Relaxed crystal structures

Ba2WPN5 (R3m), relaxed in r2SCAN:
{"group": "R3m", "cell": {"a": 5.648, "c": 17.053}, "sites": [["Ba", "3a", 0, 0, 0], ["Ba", "3a", 0, 0, 0.2256], ["W", "3a", 0, 0, 0.4758], ["P", "3a", 0, 0, 0.7954], ["N", "3a", 0, 0, 0.3735], ["N", "3a", 0, 0, 0.7044], ["N", "9b", 0.1826, 0.8174, 0.5119]]}

Ba2WPN5 (P4/nmm), relaxed in r2SCAN:
{"group": "P4/nmm", "origin": 2, "cell": {"a": 6.783, "c": 5.927}, "sites": [["Ba", "4e", 0, 0, 0.5], ["W", "2c", 0.25, 0.25, 0.0462], ["P", "2a", 0.75, 0.25, 0], ["N", "8i", 0.25, 0.5425, 0.1507], ["N", "2c", 0.25, 0.25, 0.7496]]}

Ba2WPN5 (Pm), relaxed in r2SCAN:
{"group": "Pm", "cell": {"a": 6.683, "b": 5.762, "c": 9.265, "beta": 110.05}, "sites": [["Ba", "1a", 0, 0, 0], ["Ba", "1a", 0.2406, 0, 0.4756], ["Ba", "1b", 0.0797, 0.5, 0.7284], ["Ba", "1b", 0.4142, 0.5, 0.2596], ["W", "1a", 0.7746, 0, 0.5608], ["W", "1b", 0.7182, 0.5, 0.0125], ["P", "1a", 0.6166, 0, 0.1965], ["P", "1b", 0.5121, 0.5, 0.6266], ["N", "1a", 0.0409, 0, 0.6969], ["N", "1a", 0.3846, 0, 0.2098], ["N", "1a", 0.8109, 0, 0.3677], ["N", "1b", 0.2719, 0.5, 0.5157], ["N", "1b", 0.5351, 0.5, 0.8081], ["N", "1b", 0.9898, 0.5, 0.0136], ["N", "2c", 0.6422, 0.2721, 0.5916], ["N", "2c", 0.6659, 0.2313, 0.1073]]}

Ba2WPN5 (P21), relaxed in r2SCAN:
{"group": "P2_1", "cell": {"a": 5.29, "b": 5.595, "c": 10.974, "beta": 103.45}, "sites": [["Ba", "2a", 0.6157, 0.5, 0.121], ["Ba", "2a", 0.2245, 0.5788, 0.4176], ["W", "2a", 0.5624, -0.0069, 0.2629], ["P", "2a", -0.005, -0.0272, 0.0773], ["N", "2a", 0.0849, 0.2477, 0.0312], ["N", "2a", 0.2236, 0.8612, 0.1871], ["N", "2a", 0.7275, 0.0218, 0.1224], ["N", "2a", 0.5609, 0.2701, 0.3448], ["N", "2a", 0.7207, 0.7853, 0.3785]]}

Ba2WPN5 (Pnma), relaxed in r2SCAN:
{"group": "Pnma", "cell": {"a": 12.088, "b": 5.693, "c": 9.48}, "sites": [["Ba", "4c", 0.4068, 0.75, 0.9081], ["Ba", "4c", 0.5226, 0.75, 0.3643], ["W", "4c", 0.2569, 0.25, 1.0074], ["P", "4c", 0.353, 0.25, 0.342], ["N", "4c", 0.3931, 0.25, 0.9327], ["N", "4c", 0.4823, 0.25, 0.3211], ["N", "4c", 0.2696, 0.25, 0.2053], ["N", "8d", 0.183, 0.5205, 0.9429]]}

Ba2WPN5 (Pnma), relaxed in r2SCAN:
{"group": "Pnma", "cell": {"a": 12.998, "b": 5.715, "c": 8.78}, "sites": [["Ba", "4c", 0.4118, 0.75, 0.5754], ["Ba", "4c", 0.4507, 0.75, 0.0993], ["W", "4c", 0.3006, 0.25, 0.7532], ["P", "4c", 0.3411, 0.25, 0.1483], ["N", "4c", 0.4218, 0.25, 0.6517], ["N", "4c", 0.4584, 0.25, 0.1939], ["N", "4c", 0.333, 0.25, 0.9592], ["N", "8d", 0.2251, 0.5171, 0.7021]]}

Ba2WPN5 (P21/m), relaxed in r2SCAN:
{"group": "P2_1/m", "cell": {"a": 6.769, "b": 5.77, "c": 8.786, "beta": 81.95}, "sites": [["Ba", "2e", 0.1608, 0.75, 0.4014], ["Ba", "2e", 0.4999, 0.75, 0.838], ["W", "2e", 0.2156, 0.25, 0.847], ["P", "2e", 0.0079, 0.25, 0.2311], ["N", "2e", 0.1185, 0.25, 0.0506], ["N", "2e", 0.1602, 0.25, 0.3525], ["N", "2e", 0.4841, 0.25, 0.8377], ["N", "4f", 0.8591, 0.4794, 0.255]]}

Ba2WPN5 (Pmc21), relaxed in r2SCAN:
{"group": "Pmc2_1", "cell": {"a": 5.646, "b": 9.548, "c": 12.172}, "sites": [["Ba", "2a", 0, 0.1678, 0.093], ["Ba", "2a", 0, 0.6385, 0.975], ["Ba", "2b", 0.5, 0.6635, 0.4199], ["Ba", "2b", 0.5, 0.0953, 0.5228], ["W", "2b", 0.5, 0.2351, 0.2461], ["W", "2b", 0.5, 0.6023, 0.1613], ["P", "2a", 0, 0.7602, 0.2733], ["P", "2a", 0, 0.0623, 0.3493], ["N", "2a", 0, 0.6933, 0.3933], ["N", "2a", 0, 0.0497, 0.4785], ["N", "2a", 0, 0.9326, 0.2643], ["N", "2b", 0.5, 0.1708, 0.1073], ["N", "2b", 0.5, 0.5813, 0.0137], ["N", "2b", 0.5, 0.4336, 0.2402], ["N", "4c", 0.2306, 0.7063, 0.1958], ["N", "4c", 0.2293, 0.1687, 0.3162]]}

Ba2WPN5 (P21/c), relaxed in r2SCAN:
{"group": "P2_1/c", "cell": {"a": 7.133, "b": 9.708, "c": 11.251, "beta": 125.97}, "sites": [["Ba", "4e", 0.0269, 0.0345, 0.1861], ["Ba", "4e", 0.1878, 0.6192, 0.0465], ["W", "4e", 0.4201, 0.2206, 0.0642], ["P", "4e", 0.4879, 0.407, 0.3287], ["N", "4e", 0.1597, 0.3081, 0.9344], ["N", "4e", 0.2193, 0.4324, 0.2299], ["N", "4e", 0.5888, 0.3164, 0.4841], ["N", "4e", 0.5858, 0.3267, 0.2407], ["N", "4e", 0.3409, 0.0481, 0.1054]]}

Ba2WPN5 (Pnma), relaxed in r2SCAN:
{"group": "Pnma", "cell": {"a": 15.967, "b": 5.787, "c": 7.266}, "sites": [["Ba", "4c", 0.4182, 0.75, 0.5758], ["Ba", "4c", 0.4149, 0.25, 0.9276], ["W", "4c", 0.3392, 0.25, 0.3792], ["P", "4c", 0.3533, 0.75, 0.1012], ["N", "4c", 0.4216, 0.25, 0.5523], ["N", "4c", 0.4263, 0.75, 0.9529], ["N", "4c", 0.2385, 0.25, 0.4986], ["N", "8d", 0.3567, 0.5184, 0.2374]]}

Ba2WPN5 (Pm), relaxed in r2SCAN:
{"group": "Pm", "cell": {"a": 6.852, "b": 5.78, "c": 9.179, "beta": 110.07}, "sites": [["Ba", "1a", 0.683, 0, 0.298], ["Ba", "1a", 0.5754, 0, 0.7896], ["Ba", "1b", 0.3732, 0.5, 0.9887], ["Ba", "1b", 0.4422, 0.5, 0.4914], ["W", "1a", 0.1, 0, 0.019], ["W", "1b", 0.9374, 0.5, 0.4763], ["P", "1a", 0.1908, 0, 0.4107], ["P", "1b", 0.8415, 0.5, 0.8276], ["N", "1a", 0.3663, 0, 1.0201], ["N", "1a", 0.0977, 0, 0.2198], ["N", "1a", 0.4361, 0, 0.483], ["N", "1b", 0.6903, 0.5, 0.3179], ["N", "1b", 0.8687, 0.5, 0.6555], ["N", "1b", 0.6025, 0.5, 0.8106], ["N", "2c", 0.9685, 0.2687, 0.9182], ["N", "2c", 0.0841, 0.231, 0.4632]]}

Ba2WPN5 (P21/m), relaxed in r2SCAN:
{"group": "P2_1/m", "cell": {"a": 13.167, "b": 5.772, "c": 9.264, "beta": 109.85}, "sites": [["Ba", "2e", 0.3973, 0.25, 0.369], ["Ba", "2e", 0.4411, 0.75, 0.1175], ["Ba", "2e", 0.0245, 0.25, 0.8611], ["Ba", "2e", 0.1011, 0.75, 0.6268], ["W", "2e", 0.3002, 0.25, 0.9195], ["W", "2e", 0.2699, 0.75, 0.3893], ["P", "2e", 0.1707, 0.75, -0.008], ["P", "2e", 0.2178, 0.25, 0.5718], ["N", "2e", 0.4312, 0.25, 0.066], ["N", "2e", 0.3279, 0.25, 0.7314], ["N", "2e", 0.0464, 0.75, 0.8977], ["N", "2e", 0.1991, 0.75, 0.1789], ["N", "2e", 0.4123, 0.75, 0.4095], ["N", "2e", 0.1056, 0.25, 0.5998], ["N", "4f", 0.2323, 0.522, 0.9496], ["N", "4f", 0.2349, 0.4809, 0.4735]]}

Ba2WPN5 (P-1), relaxed in r2SCAN:
{"group": "P-1", "cell": {"a": 5.549, "b": 6.669, "c": 10.088, "alpha": 93.49, "beta": 104.11, "gamma": 109.62}, "sites": [["Ba", "2i", 0.2289, 0.3549, 0.1526], ["Ba", "2i", 0.23, 0.8195, 0.5941], ["W", "2i", 0.0014, 0.22, 0.7643], ["P", "2i", 0.4521, 0.8636, 0.0648], ["N", "2i", 0.0171, 0.5716, 0.3392], ["N", "2i", 0.1661, 0.7568, 0.094], ["N", "2i", 0.1698, 0.0352, 0.35], ["N", "2i", 0.3629, 0.2643, 0.865], ["N", "2i", 0.4153, 0.8667, 0.8952]]}

Ba2WPN5 (P-1), relaxed in r2SCAN:
{"group": "P-1", "cell": {"a": 5.265, "b": 6.357, "c": 10.32, "alpha": 92.13, "beta": 107.94, "gamma": 90.44}, "sites": [["Ba", "2i", 0.1305, 0.3098, 0.1472], ["Ba", "2i", -0.2414, 0.7372, 0.4735], ["P", "2i", -0.1225, 0.2101, 0.7343], ["W", "2i", 0.6279, 0.9221, 0.134], ["N", "2i", 0.2067, 0.6186, 0.3794], ["N", "2i", 0.3886, 0.8885, 0.2313], ["N", "2i", -0.0475, -0.0073, 0.2991], ["N", "2i", 0.0958, 0.2891, 0.8821], ["N", "2i", 0.4141, 0.8151, 0.9435]]}
